Relaxed structures from a DFT study of an adlayer of Cp on N-terminated ε-TaN(10-11)

They can include metastable forms and reference structures, such as a clean host or a free molecule. Learned potentials proposed many of the starting structures, and made any amorphous part.

A slab (C15H15N48Ta48), relaxed in rev-vdW-DF2 with the first 56 atoms held:
126
Lattice="10.7408 0 0 0 10.4199 0 0 0 27.5" pbc="T T F"
N 3.712 1.023 6
N 9.083 3.628 6
N 3.712 6.233 6
N 9.083 8.838 6
Ta 5.541 0 6.553
Ta 0.17 2.605 6.553
Ta 5.541 5.21 6.553
Ta 0.17 7.815 6.553
Ta 2.224 0 6.961
N 7.594 0.559 6.961
Ta 7.594 2.605 6.961
N 2.224 3.164 6.961
Ta 2.224 5.21 6.961
N 7.594 5.769 6.961
Ta 7.594 7.815 6.961
N 2.224 8.374 6.961
Ta 9.648 0 7.369
Ta 4.277 2.605 7.369
Ta 9.648 5.21 7.369
Ta 4.277 7.815 7.369
N 0.735 1.023 7.922
N 6.106 3.628 7.922
N 0.735 6.233 7.922
N 6.106 8.838 7.922
N 5.292 1.023 8.447
N 10.662 3.628 8.447
N 5.292 6.233 8.447
N 10.662 8.838 8.447
Ta 7.12 0 9
Ta 1.75 2.605 9
Ta 7.12 5.21 9
Ta 1.75 7.815 9
Ta 3.803 0 9.408
N 9.174 0.559 9.408
Ta 9.174 2.605 9.408
N 3.803 3.164 9.408
Ta 3.803 5.21 9.408
N 9.174 5.769 9.408
Ta 9.174 7.815 9.408
N 3.803 8.374 9.408
Ta 0.486 0 9.816
Ta 5.857 2.605 9.816
Ta 0.486 5.21 9.816
Ta 5.857 7.815 9.816
N 2.315 1.023 10.369
N 7.685 3.628 10.369
N 2.315 6.233 10.369
N 7.685 8.838 10.369
N 6.872 1.023 10.894
N 1.501 3.628 10.894
N 6.872 6.233 10.894
N 1.501 8.838 10.894
Ta 8.7 0 11.447
Ta 3.33 2.605 11.447
Ta 8.7 5.21 11.447
Ta 3.33 7.815 11.447
Ta 0.021 2.591 11.836
N 5.367 3.153 11.837
Ta 5.383 5.199 11.843
N 0.013 5.765 11.846
Ta 0.006 7.813 11.838
N 5.384 8.369 11.844
Ta 5.381 10.414 11.839
N 0.024 0.544 11.853
Ta 7.428 2.606 12.256
Ta 2.078 5.207 12.28
Ta 7.455 7.822 12.278
Ta 2.087 10.417 12.269
N 3.903 1.005 12.828
N 9.271 3.623 12.784
N 3.896 6.211 12.834
N 9.263 8.824 12.838
N 8.425 1.011 13.297
N 3.067 3.602 13.416
N 8.445 6.215 13.404
N 3.084 8.817 13.398
Ta 4.982 2.548 13.891
Ta 10.341 5.189 13.891
Ta 4.992 7.758 13.882
Ta 10.331 10.415 13.914
N 1.595 0.596 14.23
Ta 1.488 2.581 14.239
Ta 6.881 5.164 14.19
Ta 1.488 7.809 14.178
Ta 6.895 10.419 14.214
N 6.989 3.159 14.32
N 1.571 5.816 14.26
N 6.957 8.431 14.257
Ta 9.098 2.612 14.58
Ta 3.642 0.009 14.831
Ta 3.662 5.211 14.826
Ta 9.036 7.832 14.843
N 5.446 0.981 15.092
N 5.435 6.196 15.075
N 0.047 8.826 15.077
N 10.713 3.578 15.154
H 2.057 7.971 16.434
H 2.071 2.743 16.478
C 2.704 3.631 16.525
H 7.479 5.379 16.542
C 2.67 8.865 16.538
H 4.793 2.744 16.554
C 4.148 3.619 16.627
C 8.066 6.292 16.636
H 4.716 7.952 16.557
C 4.106 8.848 16.643
H 10.117 5.424 16.741
C 9.495 6.314 16.77
H 6.542 7.888 16.843
H 1.169 0.045 16.875
C 2.247 4.906 16.924
H 1.212 5.22 16.919
C 7.576 7.584 16.912
C 2.207 10.143 16.915
C 4.523 4.879 17.157
C 9.849 7.618 17.194
C 8.675 8.421 17.234
C 4.493 10.108 17.163
C 3.333 0.496 17.293
C 3.363 5.684 17.3
H 5.508 0.008 17.373
H 5.533 5.196 17.39
H 0.109 7.97 17.415
H 8.629 9.479 17.477
H 3.31 1.505 17.687
H 3.334 6.692 17.697

A slab (C15H15N48Ta48), relaxed in rev-vdW-DF2 with the first 56 atoms held:
126
Lattice="10.7408 0 0 0 10.4199 0 0 0 27.5" pbc="T T F"
N 3.712 1.023 6
N 9.083 3.628 6
N 3.712 6.233 6
N 9.083 8.838 6
Ta 5.541 0 6.553
Ta 0.17 2.605 6.553
Ta 5.541 5.21 6.553
Ta 0.17 7.815 6.553
Ta 2.224 0 6.961
N 7.594 0.559 6.961
Ta 7.594 2.605 6.961
N 2.224 3.164 6.961
Ta 2.224 5.21 6.961
N 7.594 5.769 6.961
Ta 7.594 7.815 6.961
N 2.224 8.374 6.961
Ta 9.648 0 7.369
Ta 4.277 2.605 7.369
Ta 9.648 5.21 7.369
Ta 4.277 7.815 7.369
N 0.735 1.023 7.922
N 6.106 3.628 7.922
N 0.735 6.233 7.922
N 6.106 8.838 7.922
N 5.292 1.023 8.447
N 10.662 3.628 8.447
N 5.292 6.233 8.447
N 10.662 8.838 8.447
Ta 7.12 0 9
Ta 1.75 2.605 9
Ta 7.12 5.21 9
Ta 1.75 7.815 9
Ta 3.803 0 9.408
N 9.174 0.559 9.408
Ta 9.174 2.605 9.408
N 3.803 3.164 9.408
Ta 3.803 5.21 9.408
N 9.174 5.769 9.408
Ta 9.174 7.815 9.408
N 3.803 8.374 9.408
Ta 0.486 0 9.816
Ta 5.857 2.605 9.816
Ta 0.486 5.21 9.816
Ta 5.857 7.815 9.816
N 2.315 1.023 10.369
N 7.685 3.628 10.369
N 2.315 6.233 10.369
N 7.685 8.838 10.369
N 6.872 1.023 10.894
N 1.501 3.628 10.894
N 6.872 6.233 10.894
N 1.501 8.838 10.894
Ta 8.7 0 11.447
Ta 3.33 2.605 11.447
Ta 8.7 5.21 11.447
Ta 3.33 7.815 11.447
Ta 0.021 2.591 11.836
N 5.367 3.153 11.836
Ta 5.383 5.199 11.843
N 0.013 5.765 11.846
Ta 0.006 7.813 11.838
N 5.384 8.369 11.844
Ta 5.381 10.414 11.839
N 0.024 0.544 11.853
Ta 7.429 2.606 12.256
Ta 2.078 5.207 12.28
Ta 7.455 7.822 12.278
Ta 2.087 10.417 12.269
N 3.903 1.005 12.829
N 9.272 3.623 12.784
N 3.896 6.211 12.834
N 9.263 8.824 12.839
N 8.425 1.011 13.297
N 3.067 3.602 13.416
N 8.444 6.216 13.404
N 3.083 8.817 13.398
Ta 4.983 2.548 13.891
Ta 10.341 5.189 13.891
Ta 4.991 7.758 13.882
Ta 10.331 10.415 13.914
Ta 6.895 -0.001 14.214
N 1.595 0.596 14.23
Ta 1.488 2.581 14.239
Ta 6.881 5.165 14.19
Ta 1.488 7.809 14.178
N 6.989 3.159 14.32
N 1.57 5.816 14.26
N 6.956 8.431 14.256
Ta 9.098 2.612 14.58
Ta 3.644 0.009 14.832
Ta 3.66 5.212 14.827
Ta 9.034 7.833 14.844
N 5.447 0.982 15.092
N 5.434 6.196 15.075
N 0.046 8.826 15.078
N 10.713 3.578 15.154
H 2.044 7.987 16.436
H 2.09 2.725 16.475
C 2.71 3.623 16.527
H 7.471 5.383 16.545
C 2.667 8.874 16.539
H 4.81 2.761 16.564
C 4.154 3.629 16.633
C 8.06 6.295 16.637
H 4.705 7.942 16.553
C 4.103 8.843 16.641
H 10.11 5.426 16.748
C 9.488 6.317 16.774
H 6.538 7.894 16.84
H 1.181 0.068 16.884
C 2.235 4.892 16.918
H 1.196 5.193 16.906
C 7.572 7.589 16.911
C 2.216 10.155 16.919
C 4.511 4.895 17.159
C 9.844 7.62 17.197
C 8.67 8.425 17.233
C 4.503 10.098 17.163
C 3.351 0.497 17.298
C 3.34 5.687 17.292
H 5.516 5.226 17.396
H 0.104 7.972 17.419
H 5.521 10.41 17.37
H 8.626 9.483 17.474
H 3.339 1.505 17.692
H 3.297 6.696 17.688

A slab (C15H15N48Ta48), relaxed in rev-vdW-DF2 with the first 56 atoms held:
126
Lattice="10.7408 0 0 0 10.4199 0 0 0 27.5" pbc="T T F"
N 3.712 1.023 6
N 9.083 3.628 6
N 3.712 6.233 6
N 9.083 8.838 6
Ta 5.541 0 6.553
Ta 0.17 2.605 6.553
Ta 5.541 5.21 6.553
Ta 0.17 7.815 6.553
Ta 2.224 0 6.961
N 7.594 0.559 6.961
Ta 7.594 2.605 6.961
N 2.224 3.164 6.961
Ta 2.224 5.21 6.961
N 7.594 5.769 6.961
Ta 7.594 7.815 6.961
N 2.224 8.374 6.961
Ta 9.648 0 7.369
Ta 4.277 2.605 7.369
Ta 9.648 5.21 7.369
Ta 4.277 7.815 7.369
N 0.735 1.023 7.922
N 6.106 3.628 7.922
N 0.735 6.233 7.922
N 6.106 8.838 7.922
N 5.292 1.023 8.447
N 10.662 3.628 8.447
N 5.292 6.233 8.447
N 10.662 8.838 8.447
Ta 7.12 0 9
Ta 1.75 2.605 9
Ta 7.12 5.21 9
Ta 1.75 7.815 9
Ta 3.803 0 9.408
N 9.174 0.559 9.408
Ta 9.174 2.605 9.408
N 3.803 3.164 9.408
Ta 3.803 5.21 9.408
N 9.174 5.769 9.408
Ta 9.174 7.815 9.408
N 3.803 8.374 9.408
Ta 0.486 0 9.816
Ta 5.857 2.605 9.816
Ta 0.486 5.21 9.816
Ta 5.857 7.815 9.816
N 2.315 1.023 10.369
N 7.685 3.628 10.369
N 2.315 6.233 10.369
N 7.685 8.838 10.369
N 6.872 1.023 10.894
N 1.501 3.628 10.894
N 6.872 6.233 10.894
N 1.501 8.838 10.894
Ta 8.7 0 11.447
Ta 3.33 2.605 11.447
Ta 8.7 5.21 11.447
Ta 3.33 7.815 11.447
Ta 0.021 2.591 11.836
N 5.367 3.153 11.836
Ta 5.383 5.199 11.843
N 0.013 5.765 11.847
Ta 0.006 7.813 11.838
N 5.383 8.369 11.844
Ta 5.381 10.414 11.839
N 0.024 0.544 11.852
Ta 7.428 2.606 12.256
Ta 2.078 5.207 12.281
Ta 7.455 7.822 12.278
Ta 2.087 10.417 12.269
N 3.902 1.005 12.829
N 9.272 3.624 12.784
N 3.896 6.212 12.834
N 9.263 8.824 12.838
N 8.424 1.011 13.297
N 3.067 3.602 13.416
N 8.444 6.216 13.404
N 3.083 8.817 13.399
Ta 4.982 2.548 13.891
Ta 10.341 5.19 13.891
Ta 4.991 7.758 13.882
Ta 10.33 10.415 13.914
Ta 6.894 -0.001 14.214
N 1.594 0.597 14.229
Ta 1.487 2.582 14.239
Ta 6.881 5.164 14.189
Ta 1.488 7.81 14.178
N 6.989 3.158 14.32
N 1.571 5.816 14.26
N 6.956 8.431 14.256
Ta 9.098 2.613 14.58
Ta 3.641 0.01 14.832
Ta 3.662 5.213 14.827
Ta 9.035 7.833 14.844
N 5.446 0.981 15.093
N 5.436 6.197 15.075
N 0.046 8.827 15.077
N 10.713 3.579 15.154
H 2.053 7.976 16.436
H 2.077 2.743 16.477
C 2.707 3.633 16.528
H 7.499 5.36 16.536
C 2.666 8.87 16.54
H 4.799 2.751 16.558
C 4.152 3.625 16.631
C 8.073 6.281 16.634
H 4.711 7.957 16.563
C 4.102 8.853 16.647
H 10.134 5.44 16.749
C 9.501 6.322 16.773
H 6.529 7.856 16.829
H 1.165 0.051 16.872
C 2.246 4.907 16.923
H 1.211 5.218 16.916
C 7.566 7.567 16.905
C 2.202 10.148 16.914
C 4.522 4.887 17.158
C 9.838 7.632 17.196
C 8.653 8.42 17.229
C 4.488 10.114 17.166
C 3.328 0.502 17.293
C 3.36 5.689 17.298
H 5.503 0.015 17.377
H 5.53 5.208 17.392
H 0.092 7.997 17.422
H 8.592 9.477 17.471
H 3.304 1.511 17.687
H 3.328 6.697 17.694

A slab (C20H20N48Ta48), relaxed in rev-vdW-DF2 with the first 56 atoms held:
136
Lattice="10.7408 0 0 0 10.4199 0 0 0 27.5" pbc="T T F"
N 3.712 1.023 6
N 9.083 3.628 6
N 3.712 6.233 6
N 9.083 8.838 6
Ta 5.541 0 6.553
Ta 0.17 2.605 6.553
Ta 5.541 5.21 6.553
Ta 0.17 7.815 6.553
Ta 2.224 0 6.961
N 7.594 0.559 6.961
Ta 7.594 2.605 6.961
N 2.224 3.164 6.961
Ta 2.224 5.21 6.961
N 7.594 5.769 6.961
Ta 7.594 7.815 6.961
N 2.224 8.374 6.961
Ta 9.648 0 7.369
Ta 4.277 2.605 7.369
Ta 9.648 5.21 7.369
Ta 4.277 7.815 7.369
N 0.735 1.023 7.922
N 6.106 3.628 7.922
N 0.735 6.233 7.922
N 6.106 8.838 7.922
N 5.292 1.023 8.447
N 10.662 3.628 8.447
N 5.292 6.233 8.447
N 10.662 8.838 8.447
Ta 7.12 0 9
Ta 1.75 2.605 9
Ta 7.12 5.21 9
Ta 1.75 7.815 9
Ta 3.803 0 9.408
N 9.174 0.559 9.408
Ta 9.174 2.605 9.408
N 3.803 3.164 9.408
Ta 3.803 5.21 9.408
N 9.174 5.769 9.408
Ta 9.174 7.815 9.408
N 3.803 8.374 9.408
Ta 0.486 0 9.816
Ta 5.857 2.605 9.816
Ta 0.486 5.21 9.816
Ta 5.857 7.815 9.816
N 2.315 1.023 10.369
N 7.685 3.628 10.369
N 2.315 6.233 10.369
N 7.685 8.838 10.369
N 6.872 1.023 10.894
N 1.501 3.628 10.894
N 6.872 6.233 10.894
N 1.501 8.838 10.894
Ta 8.7 0 11.447
Ta 3.33 2.605 11.447
Ta 8.7 5.21 11.447
Ta 3.33 7.815 11.447
N 0.012 0.549 11.839
Ta 0.011 2.597 11.834
N 5.382 3.154 11.84
Ta 5.381 5.202 11.834
N 0.012 5.759 11.839
Ta 0.011 7.807 11.833
N 5.382 8.364 11.839
Ta 5.381 10.412 11.834
Ta 2.079 0.002 12.272
Ta 7.449 2.606 12.273
Ta 2.079 5.212 12.273
Ta 7.45 7.817 12.272
N 3.894 1 12.83
N 9.265 3.605 12.83
N 3.896 6.21 12.83
N 9.265 8.815 12.829
N 8.45 1.004 13.396
N 3.08 3.609 13.396
N 8.451 6.214 13.396
N 3.08 8.819 13.396
Ta 4.979 2.539 13.879
Ta 10.351 5.144 13.878
Ta 4.981 7.75 13.877
Ta 10.35 10.355 13.878
Ta 1.51 2.578 14.18
Ta 6.882 5.182 14.178
Ta 1.51 7.787 14.179
Ta 6.88 10.393 14.18
N 1.577 0.592 14.254
N 6.948 3.196 14.255
N 1.58 5.801 14.256
N 6.949 8.407 14.254
Ta 3.65 0.01 14.833
Ta 9.024 2.614 14.833
Ta 3.657 5.219 14.833
Ta 9.024 7.825 14.832
N 5.422 0.986 15.077
N 0.054 3.592 15.077
N 5.427 6.198 15.076
N 0.055 8.802 15.076
H 7.43 0.176 16.443
H 2.062 2.792 16.44
H 7.468 5.355 16.435
H 2.095 7.954 16.438
H 10.096 0.124 16.543
C 8.058 1.06 16.547
H 4.728 2.722 16.537
C 2.695 3.67 16.549
H 10.131 5.354 16.547
C 8.076 6.251 16.545
C 2.698 8.854 16.546
C 9.495 1.024 16.646
C 4.131 3.625 16.642
C 9.513 6.243 16.645
H 4.757 7.967 16.554
C 4.135 8.853 16.65
H 1.191 0.016 16.919
C 7.619 2.34 16.946
H 6.59 2.678 16.942
C 7.611 7.522 16.939
H 6.577 7.84 16.929
C 2.227 10.124 16.935
C 2.264 4.952 16.952
H 1.238 5.296 16.953
C 9.898 2.274 17.177
C 4.543 4.872 17.174
C 9.891 7.502 17.174
C 4.506 10.115 17.177
C 3.339 0.491 17.313
C 8.752 3.096 17.326
C 3.402 5.7 17.33
C 8.728 8.303 17.317
H 5.513 0.024 17.406
H 0.174 2.578 17.399
H 5.563 5.171 17.393
H 0.16 7.826 17.399
H 3.301 1.5 17.708
H 8.742 4.105 17.722
H 3.4 6.708 17.728
H 8.697 9.312 17.713

A slab (C20H20N48Ta48), relaxed in rev-vdW-DF2 with the first 56 atoms held:
136
Lattice="10.7408 0 0 0 10.4199 0 0 0 27.5" pbc="T T F"
N 3.712 1.023 6
N 9.083 3.628 6
N 3.712 6.233 6
N 9.083 8.838 6
Ta 5.541 0 6.553
Ta 0.17 2.605 6.553
Ta 5.541 5.21 6.553
Ta 0.17 7.815 6.553
Ta 2.224 0 6.961
N 7.594 0.559 6.961
Ta 7.594 2.605 6.961
N 2.224 3.164 6.961
Ta 2.224 5.21 6.961
N 7.594 5.769 6.961
Ta 7.594 7.815 6.961
N 2.224 8.374 6.961
Ta 9.648 0 7.369
Ta 4.277 2.605 7.369
Ta 9.648 5.21 7.369
Ta 4.277 7.815 7.369
N 0.735 1.023 7.922
N 6.106 3.628 7.922
N 0.735 6.233 7.922
N 6.106 8.838 7.922
N 5.292 1.023 8.447
N 10.662 3.628 8.447
N 5.292 6.233 8.447
N 10.662 8.838 8.447
Ta 7.12 0 9
Ta 1.75 2.605 9
Ta 7.12 5.21 9
Ta 1.75 7.815 9
Ta 3.803 0 9.408
N 9.174 0.559 9.408
Ta 9.174 2.605 9.408
N 3.803 3.164 9.408
Ta 3.803 5.21 9.408
N 9.174 5.769 9.408
Ta 9.174 7.815 9.408
N 3.803 8.374 9.408
Ta 0.486 0 9.816
Ta 5.857 2.605 9.816
Ta 0.486 5.21 9.816
Ta 5.857 7.815 9.816
N 2.315 1.023 10.369
N 7.685 3.628 10.369
N 2.315 6.233 10.369
N 7.685 8.838 10.369
N 6.872 1.023 10.894
N 1.501 3.628 10.894
N 6.872 6.233 10.894
N 1.501 8.838 10.894
Ta 8.7 0 11.447
Ta 3.33 2.605 11.447
Ta 8.7 5.21 11.447
Ta 3.33 7.815 11.447
N 0.012 0.549 11.839
Ta 0.011 2.597 11.834
N 5.382 3.154 11.839
Ta 5.381 5.202 11.834
N 0.012 5.759 11.839
Ta 0.011 7.807 11.834
N 5.382 8.364 11.839
Ta 5.381 10.412 11.834
Ta 2.079 0.002 12.273
Ta 7.449 2.607 12.272
Ta 2.079 5.212 12.273
Ta 7.45 7.816 12.273
N 3.895 1 12.83
N 9.265 3.605 12.83
N 3.895 6.21 12.83
N 9.265 8.815 12.83
N 8.45 1.004 13.396
N 3.08 3.609 13.396
N 8.45 6.214 13.396
N 3.08 8.819 13.396
Ta 4.98 2.54 13.878
Ta 10.35 5.145 13.878
Ta 4.98 7.75 13.878
Ta 10.351 10.355 13.878
Ta 1.51 2.578 14.179
Ta 6.88 5.183 14.18
Ta 1.511 7.788 14.179
Ta 6.881 10.392 14.179
N 1.579 0.592 14.255
N 6.948 3.197 14.254
N 1.578 5.801 14.254
N 6.949 8.406 14.255
Ta 3.655 0.01 14.833
Ta 9.023 2.615 14.833
Ta 3.652 5.22 14.834
Ta 9.025 7.825 14.833
N 5.426 0.987 15.076
N 0.053 3.592 15.076
N 5.424 6.197 15.077
N 0.055 8.802 15.077
H 7.462 0.148 16.437
H 2.078 2.764 16.44
H 7.438 5.385 16.44
H 2.081 7.978 16.437
C 8.07 1.044 16.546
H 4.741 2.741 16.547
C 2.694 3.655 16.547
H 10.103 5.335 16.542
C 8.064 6.269 16.548
H 4.745 7.948 16.544
C 2.7 8.867 16.546
H 10.124 0.145 16.55
C 9.507 1.035 16.648
C 4.13 3.635 16.647
C 9.501 6.235 16.645
C 4.136 8.843 16.645
H 1.218 0.051 16.938
C 7.606 2.316 16.939
H 6.572 2.634 16.927
C 2.24 4.93 16.942
H 1.208 5.257 16.932
C 7.623 7.548 16.947
H 6.595 7.884 16.943
C 2.249 10.142 16.944
C 9.885 2.294 17.176
C 4.519 4.891 17.176
C 9.903 7.486 17.175
C 4.528 10.097 17.175
C 3.375 0.49 17.322
C 8.723 3.096 17.317
C 3.364 5.701 17.32
C 8.755 8.306 17.325
H 0.154 2.617 17.403
H 5.532 5.206 17.401
H 0.178 7.791 17.396
H 5.542 10.411 17.398
H 3.355 1.498 17.719
H 8.692 4.105 17.712
H 3.342 6.71 17.716
H 8.745 9.314 17.722

A slab (C25H25N48Ta48), relaxed in rev-vdW-DF2 with the first 56 atoms held:
146
Lattice="10.7408 0 0 0 10.4199 0 0 0 27.5" pbc="T T F"
N 3.712 1.023 6
N 9.083 3.628 6
N 3.712 6.233 6
N 9.083 8.838 6
Ta 5.541 0 6.553
Ta 0.17 2.605 6.553
Ta 5.541 5.21 6.553
Ta 0.17 7.815 6.553
Ta 2.224 0 6.961
N 7.594 0.559 6.961
Ta 7.594 2.605 6.961
N 2.224 3.164 6.961
Ta 2.224 5.21 6.961
N 7.594 5.769 6.961
Ta 7.594 7.815 6.961
N 2.224 8.374 6.961
Ta 9.648 0 7.369
Ta 4.277 2.605 7.369
Ta 9.648 5.21 7.369
Ta 4.277 7.815 7.369
N 0.735 1.023 7.922
N 6.106 3.628 7.922
N 0.735 6.233 7.922
N 6.106 8.838 7.922
N 5.292 1.023 8.447
N 10.662 3.628 8.447
N 5.292 6.233 8.447
N 10.662 8.838 8.447
Ta 7.12 0 9
Ta 1.75 2.605 9
Ta 7.12 5.21 9
Ta 1.75 7.815 9
Ta 3.803 0 9.408
N 9.174 0.559 9.408
Ta 9.174 2.605 9.408
N 3.803 3.164 9.408
Ta 3.803 5.21 9.408
N 9.174 5.769 9.408
Ta 9.174 7.815 9.408
N 3.803 8.374 9.408
Ta 0.486 0 9.816
Ta 5.857 2.605 9.816
Ta 0.486 5.21 9.816
Ta 5.857 7.815 9.816
N 2.315 1.023 10.369
N 7.685 3.628 10.369
N 2.315 6.233 10.369
N 7.685 8.838 10.369
N 6.872 1.023 10.894
N 1.501 3.628 10.894
N 6.872 6.233 10.894
N 1.501 8.838 10.894
Ta 8.7 0 11.447
Ta 3.33 2.605 11.447
Ta 8.7 5.21 11.447
Ta 3.33 7.815 11.447
Ta 0.02 2.576 11.832
N 5.38 3.164 11.833
Ta 5.374 5.205 11.824
Ta 5.377 10.416 11.832
N 0.009 0.531 11.87
N 0.015 5.766 11.867
Ta 0.015 7.821 11.886
N 5.377 8.371 11.853
Ta 7.438 2.611 12.258
Ta 2.079 5.199 12.27
Ta 7.437 7.822 12.281
Ta 2.053 10.41 12.279
N 3.889 1.025 12.767
N 9.288 3.627 12.781
N 3.9 6.215 12.812
N 9.258 8.86 12.806
N 8.429 1.003 13.363
N 3.087 3.605 13.387
N 8.424 6.217 13.366
N 3.049 8.791 13.39
Ta 4.989 2.548 13.88
Ta 10.324 5.186 13.901
Ta 4.945 7.769 13.91
Ta 10.306 10.394 13.958
Ta 1.535 2.544 14.16
N 1.589 5.804 14.24
Ta 1.505 7.776 14.239
N 1.603 0.543 14.322
N 6.973 3.146 14.288
Ta 6.878 5.167 14.282
N 6.974 8.402 14.273
Ta 6.894 10.417 14.303
Ta 3.709 0.043 14.65
Ta 9.057 2.623 14.659
Ta 9.015 7.771 14.678
Ta 3.641 5.192 14.834
N 0.105 3.534 15.02
N 5.358 1.005 15.135
N 5.388 6.166 15.051
N 0.115 8.729 15.464
C 8.633 4.743 15.887
H 3.933 7.713 15.9
C 9.531 5.954 16.031
H 10.16 0.2 16.107
C 9.365 0.951 16.168
C 4.414 8.691 16.171
H 9.132 3.827 16.311
C 7.959 0.503 16.363
H 7.811 9.826 16.436
H 2.475 2.414 16.49
H 10.505 5.755 16.486
C 2.872 3.425 16.613
H 5.068 2.981 16.745
H 2.392 9.561 16.654
C 4.272 3.724 16.758
H 1.065 4.657 16.762
C 7.468 4.96 16.763
C 8.665 6.952 16.791
H 6.473 8.137 16.813
C 3.473 9.613 16.801
C 2.141 4.597 16.86
H 6.78 4.159 17.014
C 5.57 8.692 17.032
C 0.225 8.936 16.956
C 9.536 2.058 17.092
C 4.354 5.075 17.184
C 3.054 5.64 17.18
H 0.795 0.756 17.332
H 10.486 2.538 17.318
C 7.553 6.199 17.33
H 9.918 9.102 17.302
C 7.407 1.302 17.441
H 5.252 5.625 17.42
H 2.799 6.653 17.48
H 9.15 7.584 17.535
H 0.491 6.763 17.682
C 0.803 10.156 17.691
H 6.375 1.246 17.77
C 8.356 2.185 17.89
C 0.671 7.814 17.865
C 4.07 10.12 17.97
H 6.886 6.592 18.098
C 5.345 9.534 18.114
H 3.612 0.411 18.655
H 8.219 2.94 18.664
H 6.055 9.747 18.912
C 1.17 9.773 18.937
C 1.127 8.331 19.032
H 1.478 0.025 19.737
H 1.4 7.752 19.914

A slab (C25H25N48Ta48), relaxed in rev-vdW-DF2 with the first 56 atoms held:
146
Lattice="10.7408 0 0 0 10.4199 0 0 0 27.5" pbc="T T F"
N 3.712 1.023 6
N 9.083 3.628 6
N 3.712 6.233 6
N 9.083 8.838 6
Ta 5.541 0 6.553
Ta 0.17 2.605 6.553
Ta 5.541 5.21 6.553
Ta 0.17 7.815 6.553
Ta 2.224 0 6.961
N 7.594 0.559 6.961
Ta 7.594 2.605 6.961
N 2.224 3.164 6.961
Ta 2.224 5.21 6.961
N 7.594 5.769 6.961
Ta 7.594 7.815 6.961
N 2.224 8.374 6.961
Ta 9.648 0 7.369
Ta 4.277 2.605 7.369
Ta 9.648 5.21 7.369
Ta 4.277 7.815 7.369
N 0.735 1.023 7.922
N 6.106 3.628 7.922
N 0.735 6.233 7.922
N 6.106 8.838 7.922
N 5.292 1.023 8.447
N 10.662 3.628 8.447
N 5.292 6.233 8.447
N 10.662 8.838 8.447
Ta 7.12 0 9
Ta 1.75 2.605 9
Ta 7.12 5.21 9
Ta 1.75 7.815 9
Ta 3.803 0 9.408
N 9.174 0.559 9.408
Ta 9.174 2.605 9.408
N 3.803 3.164 9.408
Ta 3.803 5.21 9.408
N 9.174 5.769 9.408
Ta 9.174 7.815 9.408
N 3.803 8.374 9.408
Ta 0.486 0 9.816
Ta 5.857 2.605 9.816
Ta 0.486 5.21 9.816
Ta 5.857 7.815 9.816
N 2.315 1.023 10.369
N 7.685 3.628 10.369
N 2.315 6.233 10.369
N 7.685 8.838 10.369
N 6.872 1.023 10.894
N 1.501 3.628 10.894
N 6.872 6.233 10.894
N 1.501 8.838 10.894
Ta 8.7 0 11.447
Ta 3.33 2.605 11.447
Ta 8.7 5.21 11.447
Ta 3.33 7.815 11.447
N 0.015 0.543 11.845
Ta 0.015 2.587 11.838
N 5.38 3.172 11.832
Ta 5.36 5.211 11.818
Ta 5.397 10.407 11.843
N 0.007 5.759 11.88
Ta 0.013 7.813 11.879
N 5.377 8.36 11.85
Ta 7.453 2.615 12.275
Ta 2.065 5.199 12.28
Ta 7.437 7.815 12.263
Ta 2.082 10.407 12.258
N 3.905 1.023 12.77
N 9.286 3.627 12.811
N 3.882 6.218 12.81
N 9.258 8.862 12.792
N 8.428 1.015 13.38
N 3.079 3.603 13.393
N 8.411 6.21 13.375
N 3.068 8.794 13.385
Ta 10.338 0.007 13.893
Ta 4.996 2.572 13.873
Ta 4.956 7.759 13.911
Ta 10.296 5.177 13.953
Ta 1.54 2.514 14.175
N 1.57 5.808 14.244
Ta 1.518 7.791 14.228
Ta 6.886 10.383 14.248
N 1.623 0.512 14.276
N 6.979 3.184 14.28
Ta 6.846 5.183 14.26
N 6.982 8.362 14.257
Ta 3.718 0.028 14.65
Ta 9.012 7.821 14.649
Ta 9.105 2.578 14.752
Ta 3.605 5.199 14.846
N 5.414 1.002 15.076
N 0.109 3.494 15.053
N 5.322 6.165 15.058
N 0.086 8.826 15.329
C 8.817 4.804 15.975
C 9.66 6.064 16.073
H 4.555 7.756 16.143
C 4.707 8.844 16.273
H 2.425 2.438 16.522
C 7.497 5.2 16.466
H 10.663 5.971 16.49
C 2.821 3.45 16.63
H 9.225 3.965 16.571
H 0.509 1.078 16.655
H 6.736 4.456 16.694
C 0.137 9.251 16.749
H 8.92 0.814 16.776
H 5.022 3.015 16.791
C 4.22 3.749 16.786
H 1.012 4.666 16.818
C 8.79 7.109 16.756
H 6.908 8.956 16.819
H 2.572 9.234 16.832
C 2.091 4.619 16.885
C 7.514 6.497 16.932
C 3.601 9.588 16.855
H 6.489 1.812 16.95
C 5.889 9.29 17.002
H 9.809 9.423 17.04
C 8.722 1.858 17.051
C 0.673 0.163 17.217
C 4.302 5.095 17.222
C 3.001 5.665 17.209
H 6.672 7.003 17.401
C 7.368 2.199 17.456
H 5.205 5.621 17.496
H 2.744 6.68 17.503
H 9.174 7.721 17.57
H 0.478 7.235 17.844
C 0.622 8.311 17.837
C 4.125 0.019 17.855
C 9.578 2.524 18.039
C 5.511 10.215 17.966
H 10.663 2.497 18.066
C 1.08 0.037 18.503
H 3.545 0.714 18.459
H 6.184 0.312 18.645
C 7.411 3.034 18.554
C 8.784 3.247 18.904
C 1.084 9.054 18.874
H 6.552 3.477 19.06
H 1.337 0.855 19.176
H 9.141 3.885 19.713
H 1.397 8.667 19.844
